Relaxed structures from a DFT study of C on O's site next to Ca on Hf's site in HfO2 (P21/c); at a 3-fold site of O

They can include metastable forms, forms that only their symmetry keeps from distorting, and reference structures, such as a clean host or a free molecule. Many lattices were held, and may come from another functional. Learned potentials proposed many of the starting structures, and made any amorphous part.

A supercell with the defect (1 C, 1 Ca, 31 Hf and 63 O atoms, charge +2), relaxed in r2SCAN:
96
Lattice="1.7293 0 -10.4475 9.3624 0 5.2101 -5.1136 -10.3633 0.0068" pbc="T T T"
Hf 0.378 -2.404 -9.39
Ca -2.728 -10.243 -8.824
O -0.815 -6.189 -8.621
O 1.024 -3.907 -7.974
O 1.103 -8.973 -7.894
O 1.597 -6.482 -7.731
O 1.391 -1.457 -7.686
O -1.676 -9.404 -7.014
O 3.345 -4.307 -7.03
Hf 5.05 -5.345 -6.772
Hf -0.011 -5.428 -6.738
Hf 5.104 -0.087 -6.686
Hf 2.238 -7.95 -6.287
Hf 2.151 -2.82 -6.328
Hf 7.264 -2.792 -6.335
O 3.951 -6.889 -6.053
O 3.881 -1.666 -6.12
O -1.222 -6.881 -5.969
O 5.78 -8.988 -5.35
O 0.633 -9.085 -5.297
O 0.61 -3.94 -5.33
O 5.683 -3.901 -5.344
O 1.121 -6.438 -5.11
O 6.265 -6.415 -5.133
O 1.091 -1.271 -5.142
O 6.195 -1.231 -5.139
O 8.018 -3.475 -4.453
O 2.927 -8.599 -4.391
O 2.896 -3.399 -4.385
O -2.219 -8.637 -4.317
Hf 4.627 -2.365 -4.168
Hf -0.478 -7.554 -4.115
Hf 4.665 -7.565 -4.103
Hf -0.466 -2.403 -4.139
Hf -3.401 -10.232 -3.812
Hf 1.771 -10.14 -3.714
Hf 1.754 -4.97 -3.682
Hf 6.864 -4.963 -3.697
O 8.592 -0.834 -3.485
O -1.651 -6.066 -3.365
O 3.496 -6.01 -3.442
O 3.485 -0.77 -3.372
O 0.142 -9.048 -2.691
O 0.17 -3.845 -2.706
O 5.298 -3.846 -2.737
O 5.142 -8.94 -2.604
O 5.833 -1.377 -2.551
O 0.671 -6.531 -2.499
O 5.813 -6.501 -2.515
O 0.74 -1.32 -2.534
O 2.419 -9.562 -1.779
O 7.642 -4.336 -1.84
O 2.447 -4.401 -1.736
Hf 9.292 -0.217 -1.552
Hf -0.896 -5.398 -1.511
Hf 4.215 -5.406 -1.546
Hf 4.403 -0.305 -1.528
Hf 1.347 -7.986 -1.091
Hf 6.422 -7.987 -1.083
Hf 1.336 -2.775 -1.106
Hf 6.483 -2.847 -1.119
O 3.199 -1.895 -0.963
O -2.622 -9.671 -0.892
O 3.09 -6.965 -0.834
O 8.158 -1.758 -0.821
O -2.078 -6.985 -0.749
O -0.163 -9.13 -0.076
O 4.85 -9.136 -0.085
O -0.217 -3.957 -0.109
O 4.876 -3.929 -0.106
O 0.156 -1.345 -0.007
O 0.264 -6.44 0.113
O 5.36 -6.43 0.105
O 5.453 -1.267 0.076
C -2.366 -9.534 0.411
O 7.183 -3.477 0.799
O 2.089 -8.616 0.851
O 2.023 -3.238 0.908
Hf 3.874 -2.443 0.97
Hf 3.806 -7.551 1.066
Hf -1.199 -7.503 1.127
O 2.907 -0.25 1.096
Hf 6.023 -4.973 1.526
Hf 0.908 -4.915 1.508
Hf 0.939 -10.142 1.564
O 2.65 -5.971 1.735
O 7.772 -0.853 1.807
O 4.657 -9.041 2.544
O 4.455 -3.837 2.473
O 4.738 -1.306 2.639
O 4.89 -6.501 2.7
O 1.666 -9.499 3.449
O 6.724 -4.343 3.441
Hf 8.508 -0.225 3.716
Hf 5.471 -7.824 4.112
O 7.219 -1.705 4.36

A supercell with the defect (1 C, 1 Ca, 31 Hf and 63 O atoms, charge +2), relaxed in HSE06:
96
Lattice="1.7293 0 -10.4475 9.3624 0 5.2101 -5.1136 -10.3633 0.0068" pbc="T T T"
Hf 0.37 -2.404 -9.392
Ca -2.729 -10.248 -8.825
O -0.82 -6.197 -8.603
O 1.033 -3.908 -7.981
O 1.116 -8.975 -7.896
O 1.585 -6.48 -7.721
O 1.382 -1.458 -7.682
O -1.668 -9.394 -7.022
O 3.352 -4.289 -7.046
Hf 5.04 -5.342 -6.774
Hf -0.015 -5.427 -6.737
Hf 5.102 -0.083 -6.682
Hf 2.244 -7.95 -6.286
Hf 2.152 -2.818 -6.329
Hf 7.266 -2.794 -6.337
O 3.871 -1.651 -6.105
O -1.231 -6.866 -5.953
O 3.94 -6.871 -6.034
O 5.788 -8.984 -5.355
O 5.691 -3.895 -5.354
O 0.644 -9.083 -5.303
O 0.62 -3.938 -5.337
O 1.111 -6.44 -5.102
O 6.256 -6.417 -5.127
O 1.081 -1.273 -5.137
O 6.183 -1.229 -5.134
O 8.027 -3.492 -4.474
O 2.94 -8.618 -4.409
O 2.905 -3.413 -4.4
O -2.21 -8.651 -4.334
Hf 4.623 -2.364 -4.172
Hf -0.482 -7.554 -4.114
Hf 4.663 -7.567 -4.102
Hf -0.471 -2.405 -4.141
Hf -3.4 -10.233 -3.817
Hf 1.774 -10.139 -3.713
Hf 1.758 -4.97 -3.682
Hf 6.869 -4.964 -3.696
O 8.579 -0.852 -3.467
O 3.485 -6.029 -3.425
O 3.477 -0.777 -3.359
O -1.666 -6.089 -3.343
O 0.149 -9.052 -2.696
O 0.179 -3.848 -2.714
O 5.309 -3.848 -2.746
O 5.15 -8.941 -2.607
O 0.659 -6.53 -2.491
O 5.805 -6.499 -2.51
O 5.825 -1.377 -2.546
O 0.729 -1.319 -2.533
O 7.654 -4.32 -1.86
O 2.43 -9.544 -1.798
O 2.457 -4.386 -1.756
Hf 9.288 -0.216 -1.554
Hf -0.899 -5.401 -1.509
Hf 4.212 -5.408 -1.549
Hf 4.403 -0.309 -1.526
Hf 1.348 -7.989 -1.089
Hf 6.429 -7.989 -1.084
Hf 1.338 -2.777 -1.107
Hf 6.49 -2.848 -1.123
O 3.193 -1.886 -0.951
O -2.612 -9.652 -0.874
O 3.078 -6.947 -0.816
O 8.148 -1.742 -0.805
O -2.092 -6.969 -0.728
O -0.149 -9.132 -0.082
O 4.86 -9.136 -0.09
O -0.206 -3.96 -0.116
O 4.885 -3.926 -0.114
O 0.143 -1.351 -0.008
O 0.253 -6.443 0.121
O 5.35 -6.432 0.111
O 5.447 -1.272 0.077
C -2.354 -9.526 0.417
O 2.106 -8.637 0.832
O 7.197 -3.5 0.776
O 2.033 -3.255 0.89
Hf 3.878 -2.449 0.962
Hf -1.205 -7.5 1.133
Hf 3.802 -7.548 1.063
O 2.905 -0.235 1.096
Hf 6.029 -4.974 1.525
Hf 0.908 -4.914 1.509
Hf 0.942 -10.138 1.562
O 2.636 -5.988 1.754
O 7.755 -0.877 1.826
O 4.676 -9.038 2.54
O 4.467 -3.842 2.463
O 4.721 -1.308 2.642
O 4.877 -6.497 2.707
O 1.682 -9.479 3.428
O 6.737 -4.324 3.42
Hf 8.502 -0.231 3.714
Hf 5.465 -7.815 4.113
O 7.202 -1.685 4.381

A supercell with the defect (1 C, 1 Ca, 31 Hf and 63 O atoms, charge +2), relaxed in PBEsol:
96
Lattice="1.7293 0 -10.4475 9.3624 0 5.2101 -5.1136 -10.3633 0.0068" pbc="T T T"
Hf 0.381 -2.398 -9.391
Ca -2.725 -10.237 -8.827
O -0.817 -6.184 -8.618
O 1.027 -3.903 -7.971
O 1.103 -8.972 -7.889
O 1.598 -6.481 -7.729
O 1.394 -1.453 -7.691
O -1.675 -9.407 -7.016
O 3.35 -4.303 -7.035
Hf 5.053 -5.35 -6.771
Hf -0.01 -5.431 -6.738
Hf 5.107 -0.091 -6.685
Hf 2.235 -7.953 -6.286
Hf 2.15 -2.824 -6.33
Hf 7.263 -2.796 -6.335
O 3.88 -1.665 -6.114
O -1.224 -6.881 -5.97
O 3.946 -6.887 -6.049
O 5.779 -8.991 -5.352
O 0.633 -9.085 -5.295
O 0.61 -3.94 -5.329
O 5.686 -3.902 -5.342
O 1.118 -6.438 -5.109
O 6.263 -6.415 -5.135
O 1.089 -1.27 -5.147
O 6.195 -1.23 -5.139
O 8.022 -3.475 -4.457
O 2.929 -8.6 -4.392
O 2.897 -3.401 -4.39
O -2.217 -8.64 -4.325
Hf 4.627 -2.359 -4.17
Hf 4.668 -7.562 -4.104
Hf -0.478 -7.55 -4.115
Hf -0.464 -2.399 -4.139
Hf -3.404 -10.229 -3.815
Hf 1.769 -10.135 -3.713
Hf 1.752 -4.965 -3.683
Hf 6.861 -4.957 -3.698
O 8.588 -0.837 -3.481
O -1.657 -6.07 -3.362
O 3.493 -6.013 -3.44
O 3.482 -0.772 -3.37
O 0.14 -9.047 -2.688
O 0.17 -3.845 -2.704
O 5.297 -3.845 -2.736
O 5.146 -8.942 -2.606
O 5.833 -1.379 -2.553
O 0.668 -6.532 -2.499
O 5.813 -6.503 -2.517
O 0.737 -1.321 -2.538
O 2.421 -9.56 -1.781
O 7.645 -4.334 -1.843
O 2.45 -4.398 -1.742
Hf 9.294 -0.221 -1.553
Hf -0.895 -5.404 -1.509
Hf 4.217 -5.411 -1.547
Hf 4.405 -0.309 -1.527
Hf 1.341 -7.99 -1.091
Hf 6.421 -7.995 -1.086
Hf 6.481 -2.852 -1.12
Hf 1.332 -2.78 -1.108
O 3.196 -1.893 -0.962
O -2.617 -9.667 -0.893
O 3.084 -6.963 -0.832
O 8.155 -1.757 -0.819
O -2.08 -6.979 -0.743
O -0.172 -9.132 -0.07
O 4.848 -9.136 -0.087
O -0.217 -3.957 -0.108
O 4.876 -3.929 -0.105
O 0.158 -1.343 -0.007
O 0.263 -6.44 0.113
O 5.357 -6.429 0.103
O 5.454 -1.266 0.075
C -2.351 -9.53 0.41
O 2.088 -8.619 0.845
O 7.186 -3.48 0.795
O 2.025 -3.244 0.901
Hf 3.875 -2.44 0.968
Hf -1.201 -7.498 1.131
Hf 3.806 -7.549 1.066
O 2.913 -0.248 1.103
Hf 6.02 -4.968 1.525
Hf 0.906 -4.912 1.508
Hf 0.936 -10.139 1.567
O 2.647 -5.976 1.741
O 7.767 -0.855 1.809
O 4.659 -9.041 2.543
O 4.454 -3.838 2.473
O 4.738 -1.308 2.638
O 4.89 -6.503 2.699
O 1.669 -9.496 3.447
O 6.727 -4.34 3.437
Hf 8.51 -0.228 3.715
Hf 5.471 -7.827 4.116
O 7.216 -1.7 4.365

A supercell with the defect (1 C, 1 Ca, 31 Hf and 63 O atoms, charge +2), relaxed in RPBE:
96
Lattice="1.7293 0 -10.4475 9.3624 0 5.2101 -5.1136 -10.3633 0.0068" pbc="T T T"
Hf 0.388 -2.402 -9.391
Ca -2.723 -10.235 -8.821
O -0.817 -6.188 -8.645
O 1.009 -3.907 -7.968
O 1.081 -8.971 -7.889
O 1.613 -6.486 -7.744
O 1.408 -1.456 -7.695
O -1.693 -9.426 -6.994
O 3.326 -4.343 -6.999
Hf 5.058 -5.348 -6.772
Hf -0.007 -5.432 -6.74
Hf 5.104 -0.094 -6.688
Hf 2.232 -7.95 -6.289
Hf 2.149 -2.823 -6.33
Hf 7.263 -2.791 -6.333
O 3.976 -6.929 -6.093
O 3.897 -1.694 -6.147
O -1.207 -6.908 -5.993
O 0.618 -9.09 -5.288
O 5.778 -8.994 -5.338
O 0.595 -3.945 -5.32
O 5.67 -3.909 -5.332
O 1.107 -1.265 -5.152
O 1.135 -6.434 -5.12
O 6.28 -6.414 -5.139
O 6.21 -1.23 -5.146
O 2.902 -8.56 -4.356
O 2.873 -3.369 -4.353
O 8.002 -3.444 -4.42
O -2.241 -8.605 -4.28
Hf 4.627 -2.367 -4.168
Hf -0.476 -7.553 -4.114
Hf 4.668 -7.564 -4.105
Hf -0.46 -2.399 -4.137
Hf -3.4 -10.227 -3.806
Hf 1.772 -10.139 -3.714
Hf 1.75 -4.969 -3.681
Hf 6.859 -4.961 -3.695
O 3.519 -5.972 -3.477
O 8.619 -0.799 -3.522
O -1.626 -6.025 -3.399
O 3.504 -0.75 -3.397
O 0.131 -9.041 -2.684
O 0.158 -3.835 -2.694
O 5.282 -3.843 -2.726
O 5.134 -8.94 -2.602
O 5.85 -1.383 -2.56
O 0.685 -6.535 -2.508
O 5.823 -6.508 -2.521
O 0.759 -1.32 -2.536
O 7.622 -4.368 -1.809
O 2.396 -9.6 -1.744
O 2.422 -4.434 -1.697
Hf 9.297 -0.218 -1.553
Hf -0.893 -5.395 -1.512
Hf 4.216 -5.405 -1.544
Hf 4.412 -0.305 -1.534
Hf 1.345 -7.984 -1.093
Hf 6.416 -7.987 -1.081
Hf 1.336 -2.77 -1.103
Hf 6.48 -2.849 -1.115
O 3.217 -1.919 -0.989
O -2.635 -9.696 -0.912
O 3.114 -7.004 -0.869
O 8.182 -1.792 -0.853
O -2.054 -7.014 -0.786
O -0.18 -9.135 -0.071
O 4.835 -9.139 -0.078
O -0.228 -3.955 -0.101
O 4.863 -3.936 -0.095
O 0.172 -1.33 -0.005
O 0.274 -6.436 0.103
O 5.372 -6.424 0.098
O 5.468 -1.263 0.074
C -2.371 -9.542 0.397
O 7.16 -3.436 0.839
O 2.058 -8.575 0.889
O 1.999 -3.195 0.947
Hf 3.867 -2.439 0.977
Hf 3.807 -7.555 1.069
Hf -1.201 -7.511 1.118
O 2.905 -0.26 1.097
Hf 6.018 -4.97 1.528
Hf 0.911 -4.916 1.507
Hf 0.937 -10.147 1.568
O 2.679 -5.932 1.697
O 7.804 -0.807 1.771
O 4.44 -3.83 2.485
O 4.634 -9.041 2.55
O 4.754 -1.306 2.634
O 4.906 -6.507 2.69
O 1.635 -9.54 3.489
O 6.699 -4.38 3.479
Hf 8.514 -0.217 3.719
Hf 5.479 -7.832 4.112
O 7.247 -1.742 4.319

A supercell with the defect (1 C, 1 Ca, 47 Hf and 95 O atoms, charge +2), relaxed in r2SCAN:
144
Lattice="-4.2489 10.3633 -5.2169 4.2489 10.3633 5.2169 11.0918 -5.1816 -5.2374" pbc="T T T"
Ca 7.492 5.313 -8.84
O 6.002 6.609 -7.818
O 6.514 3.747 -7.669
O 6.68 9.059 -7.739
O 8.577 6.163 -7.07
O 8.5 11.249 -7.07
O 8.446 0.867 -7.04
O 3.308 5.973 -7.002
Hf 5.1 10.145 -6.757
Hf 5.06 4.956 -6.721
Hf 7.277 2.385 -6.321
Hf 2.242 7.525 -6.327
Hf 7.294 7.549 -6.312
O 9.028 3.511 -6.163
O -1.058 8.465 -6.178
O 9.037 -1.709 -6.056
O 3.943 8.606 -6.062
O 3.884 3.437 -5.99
O 9.01 8.685 -5.994
O 10.886 -3.812 -5.371
O 10.827 1.267 -5.366
O 5.726 1.264 -5.327
O 0.626 6.437 -5.317
O 5.734 6.419 -5.282
O 10.88 6.448 -5.302
O 0.683 11.605 -5.322
O 5.723 11.62 -5.349
O 10.871 11.58 -5.345
O 6.212 3.918 -5.088
O 1.187 9.097 -5.148
O 6.223 9.109 -5.121
C -1.514 11.193 -4.825
O 8.056 1.76 -4.434
O 2.939 6.898 -4.413
O 8.053 6.89 -4.419
O 2.93 12.111 -4.392
O 8.037 12.064 -4.445
Hf 9.777 2.832 -4.176
Hf -0.393 7.91 -4.246
Hf 9.741 13.155 -4.164
Hf 9.758 -2.389 -4.117
Hf 4.645 2.786 -4.123
Hf 4.679 7.969 -4.145
Hf 9.756 8.004 -4.129
O -1.346 10.115 -4.137
Hf -0.351 13.232 -4.1
Hf 4.671 13.168 -4.146
Hf 6.902 0.234 -3.734
Hf 11.971 0.228 -3.701
Hf 1.782 5.397 -3.697
Hf 6.866 5.387 -3.696
Hf 12.014 5.401 -3.678
Hf 1.775 10.588 -3.688
Hf 6.863 10.573 -3.705
Hf 11.965 10.594 -3.727
Hf 6.866 15.753 -3.718
O 8.616 -0.832 -3.455
O 3.465 4.29 -3.379
O 8.608 4.327 -3.448
O 3.464 9.484 -3.445
O 8.57 9.477 -3.392
O 3.497 14.706 -3.442
O 8.586 14.694 -3.448
O 10.414 1.358 -2.753
O 5.284 1.302 -2.704
O 0.205 6.523 -2.747
O 5.28 6.488 -2.7
O 10.437 6.522 -2.715
O 5.288 11.679 -2.737
O 10.391 11.658 -2.748
O 0.218 11.761 -2.685
O 5.285 16.878 -2.724
O 0.482 9.054 -2.58
O 5.844 -1.365 -2.542
O 5.78 3.826 -2.487
O 0.634 3.866 -2.52
O 10.918 3.859 -2.535
O 5.783 8.999 -2.525
O 10.918 9.038 -2.525
O 0.698 14.244 -2.492
O 5.792 14.184 -2.518
O 7.606 0.848 -1.813
O 2.472 6.015 -1.778
O 7.615 6.04 -1.794
O 12.774 6.072 -1.809
O 2.468 11.188 -1.787
O 7.595 11.226 -1.789
O 2.46 16.335 -1.738
Hf 4.204 10.131 -1.569
Hf 4.232 15.328 -1.552
Hf 4.391 -0.307 -1.53
Hf -0.949 5.009 -1.542
Hf 4.215 4.963 -1.519
Hf 9.352 4.974 -1.542
Hf 9.337 10.154 -1.535
Hf -0.868 10.28 -1.456
Hf -0.894 15.322 -1.506
Hf 6.479 2.377 -1.1
Hf 11.545 2.379 -1.116
Hf 1.211 2.54 -1.113
Hf 6.44 7.537 -1.104
Hf 1.284 7.567 -1.113
Hf 11.561 7.569 -1.099
Hf 6.431 12.737 -1.088
Hf 1.352 12.764 -1.063
Hf 1.325 17.952 -1.103
O 2.481 0.694 -0.911
O 3.023 3.377 -0.761
O 8.178 3.45 -0.832
O 13.226 3.487 -0.842
O 3.016 8.619 -0.845
O 8.133 8.663 -0.781
O 3.099 13.773 -0.836
O 4.868 6.431 -0.109
O 9.964 6.459 -0.115
O 4.855 11.598 -0.138
O 5.324 9.088 0.044
O 0.175 19.382 0
O 0.276 3.936 0.1
O 5.362 3.937 0.118
O 10.473 3.935 0.082
O 0.26 9.128 0.098
O 10.473 9.121 0.086
O 0.262 14.27 0.113
O 5.367 14.298 0.104
O 2.048 6.904 0.784
O 12.276 6.929 0.808
O 7.153 6.966 0.846
O 2.103 12.098 0.828
O 7.137 12.084 0.895
O 2.018 17.463 0.905
Hf 3.76 7.96 1.06
Hf 8.904 7.997 1.072
Hf 3.806 13.179 1.061
Hf 5.96 10.485 1.379
Hf 6.025 5.426 1.546
O 2.639 14.741 1.737
O 2.572 4.209 1.807
O 2.668 9.518 1.804
O 7.725 9.594 1.861
O 4.427 6.54 2.496
O 4.665 11.691 2.516
O 4.993 9.052 2.675
Hf 3.392 10.136 3.715
